Relaxed structures: Ag(001) on HfO2(101) (tetragonal zirconia structure)

The metal film is strained to fit the substrate, and the learned potential PET-MAD placed it. DFT then relaxed the substrate's upper half and the film's two nearest planes, with the rest of the film rigid.

The interface (60 Ag, 36 Hf and 72 O atoms), relaxed in r2SCAN+rVV10:
168
Lattice="-6.2853 10.7058 0 -6.2853 -10.7058 0 0 0 26.8567" pbc="T T F"
O -7.322 -5.54 5.5
O -7.322 -1.971 5.5
O -7.322 1.598 5.5
O -1.037 1.598 5.5
O -7.322 5.166 5.5
O -7.322 8.735 5.5
O -4.501 -7.182 5.749
O -4.501 -3.613 5.749
O -10.786 -0.045 5.749
O -4.501 -0.045 5.749
O -4.501 3.524 5.749
O -4.501 7.093 5.749
Hf -5.469 -8.986 6.359
Hf -5.469 -5.418 6.359
Hf -8.534 -3.506 6.448
Hf -2.248 -3.506 6.448
Hf -5.469 -1.849 6.359
Hf -8.534 0.063 6.448
Hf -2.248 0.063 6.448
Hf -5.469 1.719 6.359
Hf -8.534 3.631 6.448
Hf -2.248 3.631 6.448
Hf -5.469 5.288 6.359
Hf -5.469 8.857 6.359
O -9.366 -5.347 7.045
O -9.366 -1.778 7.045
O -3.081 -1.778 7.045
O -9.366 1.79 7.045
O -3.081 1.79 7.045
O -9.366 5.359 7.045
O -6.664 -7.262 7.266
O -6.664 -3.693 7.266
O -6.664 -0.125 7.266
O -0.379 -0.125 7.266
O -6.664 3.444 7.266
O -6.664 7.013 7.266
O -5.237 -5.47 8.417
O -5.237 -1.901 8.417
O -11.522 1.667 8.417
O -5.237 1.667 8.417
O -5.237 5.236 8.417
O -5.237 8.805 8.417
O -8.788 -3.569 8.719
O -2.503 -3.569 8.719
O -8.788 0 8.719
O -2.503 0 8.719
O -8.788 3.569 8.719
O -2.503 3.569 8.719
Hf -6.492 -7.137 9.303
Hf -3.349 -5.353 9.303
Hf -6.492 -3.569 9.303
Hf -9.635 -1.784 9.303
Hf -3.349 -1.784 9.303
Hf -6.492 0 9.303
Hf -0.207 0 9.303
Hf -9.635 1.784 9.303
Hf -3.349 1.784 9.303
Hf -6.492 3.569 9.303
Hf -3.35 5.353 9.303
Hf -6.492 7.137 9.303
O -7.364 -5.368 9.907
O -7.354 -1.801 9.918
O -1.079 -1.788 9.904
O -7.35 1.772 9.919
O -1.084 1.774 9.898
O -7.351 5.346 9.91
O -4.626 -7.244 10.186
O -4.618 -3.689 10.18
O -10.91 -0.096 10.185
O -4.604 -0.102 10.171
O -4.609 3.491 10.175
O -4.621 7.058 10.183
O -9.459 -1.852 11.34
O -9.453 1.683 11.327
O -9.446 5.217 11.344
O -3.185 -1.919 11.354
O -3.2 1.707 11.356
O -3.189 5.309 11.357
O -6.806 -7.161 11.618
O -6.769 -3.608 11.614
O -6.735 -0.029 11.596
O -0.522 0.005 11.614
O -6.761 3.565 11.605
O -6.804 7.15 11.608
Hf -4.391 -7.201 12.234
Hf -7.619 -5.371 12.227
Hf -4.429 -3.642 12.227
Hf -7.603 -1.799 12.207
Hf -1.333 -1.736 12.227
Hf -10.674 -0.029 12.23
Hf -4.456 -0.049 12.214
Hf -7.601 1.786 12.2
Hf -1.347 1.797 12.235
Hf -4.45 3.548 12.218
Hf -7.593 5.393 12.217
Hf -4.409 7.13 12.23
O -5.311 -8.966 12.787
O -5.324 -5.43 12.805
O -5.35 -1.849 12.819
O -5.361 1.754 12.814
O -5.357 5.355 12.807
O -5.327 8.915 12.79
O -8.844 -3.583 13.126
O -8.795 -0.08 13.095
O -2.616 -0.122 13.103
O -8.829 3.358 13.137
O -2.611 3.516 13.111
O -2.601 -3.776 13.153
Ag -5.7 -6.703 15.322
Ag -7.699 -4.588 15.31
Ag -3.541 -4.594 15.329
Ag -9.847 -2.486 15.332
Ag -5.668 -2.429 15.291
Ag -11.977 -0.35 15.331
Ag -7.732 -0.318 15.292
Ag -3.476 -0.328 15.341
Ag -9.894 1.836 15.328
Ag -5.654 1.809 15.29
Ag -3.483 3.946 15.338
Ag -7.716 3.963 15.284
Ag -5.664 6.056 15.292
Ag -7.673 8.224 15.317
Ag -1.368 1.814 15.353
Ag -5.616 -8.881 17.236
Ag -7.726 -6.725 17.249
Ag -9.83 -4.62 17.213
Ag -5.623 -4.565 17.205
Ag -3.541 -2.46 17.213
Ag -7.734 -2.439 17.219
Ag -9.836 -0.324 17.203
Ag -5.625 -0.309 17.185
Ag -7.742 1.817 17.204
Ag -3.538 1.811 17.217
Ag -5.622 3.933 17.187
Ag -9.834 3.971 17.206
Ag -7.726 6.069 17.222
Ag -5.619 8.204 17.217
Ag -1.44 -0.343 17.253
Ag -5.631 -6.748 19.147
Ag -7.727 -4.607 19.147
Ag -3.536 -4.607 19.147
Ag -9.822 -2.465 19.147
Ag -5.631 -2.466 19.147
Ag -11.917 -0.324 19.147
Ag -7.726 -0.324 19.147
Ag -3.536 -0.324 19.147
Ag -9.822 1.817 19.147
Ag -5.631 1.817 19.147
Ag -1.441 1.817 19.147
Ag -7.726 3.958 19.147
Ag -3.536 3.958 19.147
Ag -5.631 6.099 19.147
Ag -7.726 8.24 19.147
Ag -5.631 -8.889 21.184
Ag -7.726 -6.748 21.184
Ag -9.822 -4.607 21.184
Ag -5.631 -4.607 21.184
Ag -7.727 -2.465 21.184
Ag -3.536 -2.465 21.184
Ag -9.822 -0.324 21.184
Ag -5.631 -0.324 21.184
Ag -1.441 -0.324 21.184
Ag -7.726 1.817 21.184
Ag -3.536 1.817 21.184
Ag -9.822 3.958 21.184
Ag -5.631 3.958 21.184
Ag -7.726 6.099 21.184
Ag -5.631 8.24 21.184

The substrate's slab alone (36 Hf and 72 O atoms), relaxed in r2SCAN+rVV10:
108
Lattice="-6.2853 10.7058 0 -6.2853 -10.7058 0 0 0 26.8567" pbc="T T F"
O -7.322 -5.54 5.5
O -7.322 -1.971 5.5
O -7.322 1.598 5.5
O -1.037 1.598 5.5
O -7.322 5.166 5.5
O -7.322 8.735 5.5
O -4.501 -7.182 5.749
O -4.501 -3.613 5.749
O -10.786 -0.045 5.749
O -4.501 -0.045 5.749
O -4.501 3.524 5.749
O -4.501 7.093 5.749
Hf -5.469 -8.986 6.359
Hf -5.469 -5.418 6.359
Hf -8.534 -3.506 6.448
Hf -2.248 -3.506 6.448
Hf -5.469 -1.849 6.359
Hf -8.534 0.063 6.448
Hf -2.248 0.063 6.448
Hf -5.469 1.719 6.359
Hf -8.534 3.631 6.448
Hf -2.248 3.631 6.448
Hf -5.469 5.288 6.359
Hf -5.469 8.857 6.359
O -9.366 -5.347 7.045
O -9.366 -1.778 7.045
O -3.081 -1.778 7.045
O -9.366 1.79 7.045
O -3.081 1.79 7.045
O -9.366 5.359 7.045
O -6.664 -7.262 7.266
O -6.664 -3.693 7.266
O -6.664 -0.125 7.266
O -0.379 -0.125 7.266
O -6.664 3.444 7.266
O -6.664 7.013 7.266
O -5.237 -5.47 8.417
O -5.237 -1.901 8.417
O -11.522 1.667 8.417
O -5.237 1.667 8.417
O -5.237 5.236 8.417
O -5.237 8.805 8.417
O -8.788 -3.569 8.719
O -2.503 -3.569 8.719
O -8.788 0 8.719
O -2.503 0 8.719
O -8.788 3.569 8.719
O -2.503 3.569 8.719
Hf -6.492 -7.137 9.303
Hf -3.349 -5.353 9.303
Hf -6.492 -3.569 9.303
Hf -9.635 -1.784 9.303
Hf -3.349 -1.784 9.303
Hf -6.492 0 9.303
Hf -0.207 0 9.303
Hf -9.635 1.784 9.303
Hf -3.349 1.784 9.303
Hf -6.492 3.569 9.303
Hf -3.35 5.353 9.303
Hf -6.492 7.137 9.303
O -7.376 -5.357 9.901
O -7.376 -1.789 9.901
O -1.091 -1.789 9.901
O -7.376 1.78 9.901
O -1.091 1.78 9.901
O -7.376 5.349 9.901
O -4.611 -7.254 10.186
O -4.611 -3.685 10.186
O -10.897 -0.117 10.186
O -4.611 -0.117 10.186
O -4.611 3.452 10.186
O -4.611 7.021 10.186
O -9.482 -1.906 11.343
O -3.196 -1.906 11.343
O -9.482 1.662 11.343
O -3.196 1.662 11.343
O -9.482 5.231 11.343
O -3.196 5.231 11.343
O -6.76 -7.138 11.559
O -6.76 -3.57 11.559
O -6.76 -0.001 11.559
O -0.474 -0.001 11.559
O -6.76 3.568 11.559
O -6.76 7.136 11.559
Hf -4.387 -7.2 12.246
Hf -7.607 -5.303 12.152
Hf -4.387 -3.631 12.246
Hf -7.607 -1.734 12.152
Hf -1.322 -1.734 12.152
Hf -10.673 -0.062 12.246
Hf -4.387 -0.062 12.246
Hf -7.607 1.834 12.152
Hf -1.322 1.835 12.152
Hf -4.387 3.506 12.246
Hf -7.607 5.403 12.152
Hf -4.387 7.075 12.246
O -5.352 -8.967 12.861
O -5.352 -5.398 12.861
O -5.352 -1.83 12.861
O -5.352 1.739 12.861
O -5.352 5.308 12.861
O -5.352 8.876 12.861
O -8.81 -3.742 13.096
O -2.524 -3.742 13.096
O -8.81 -0.173 13.096
O -2.524 -0.173 13.096
O -8.81 3.396 13.096
O -2.524 3.396 13.096

The strained film alone (60 Ag atoms), relaxed in r2SCAN+rVV10:
60
Lattice="-6.2853 10.7058 0 -6.2853 -10.7058 0 0 0 26.8567" pbc="T T F"
Ag -5.702 -6.778 15.433
Ag -7.797 -4.637 15.433
Ag -3.606 -4.637 15.433
Ag -9.892 -2.496 15.433
Ag -5.702 -2.496 15.433
Ag -1.511 -2.496 15.433
Ag -11.987 -0.354 15.433
Ag -7.797 -0.354 15.433
Ag -3.606 -0.355 15.433
Ag -9.892 1.787 15.433
Ag -5.702 1.787 15.433
Ag -1.511 1.787 15.433
Ag -7.797 3.928 15.433
Ag -3.606 3.928 15.433
Ag -5.702 6.069 15.433
Ag -5.701 -8.919 17.32
Ag -7.796 -6.777 17.32
Ag -5.701 -4.636 17.32
Ag -7.796 -2.495 17.32
Ag -3.606 -2.495 17.32
Ag -9.892 -0.354 17.32
Ag -5.701 -0.354 17.32
Ag -1.511 -0.354 17.32
Ag -7.796 1.787 17.32
Ag -3.606 1.787 17.32
Ag -9.892 3.928 17.32
Ag -5.701 3.928 17.32
Ag -7.796 6.07 17.32
Ag -3.606 6.069 17.32
Ag -5.701 8.211 17.32
Ag -5.699 -6.775 19.242
Ag -7.794 -4.634 19.242
Ag -3.604 -4.634 19.242
Ag -9.889 -2.493 19.242
Ag -5.699 -2.493 19.242
Ag -1.509 -2.493 19.242
Ag -11.985 -0.352 19.242
Ag -7.794 -0.351 19.242
Ag -3.604 -0.352 19.242
Ag -9.889 1.79 19.242
Ag -5.699 1.79 19.242
Ag -1.509 1.79 19.242
Ag -7.794 3.931 19.242
Ag -3.604 3.931 19.242
Ag -5.699 6.072 19.242
Ag -5.699 -8.916 21.28
Ag -7.794 -6.775 21.28
Ag -5.699 -4.634 21.28
Ag -7.794 -2.493 21.28
Ag -3.604 -2.493 21.28
Ag -9.889 -0.351 21.28
Ag -5.699 -0.351 21.28
Ag -1.509 -0.351 21.28
Ag -7.794 1.79 21.28
Ag -3.604 1.79 21.28
Ag -9.889 3.931 21.28
Ag -5.699 3.931 21.28
Ag -7.794 6.072 21.28
Ag -3.604 6.072 21.28
Ag -5.699 8.213 21.28
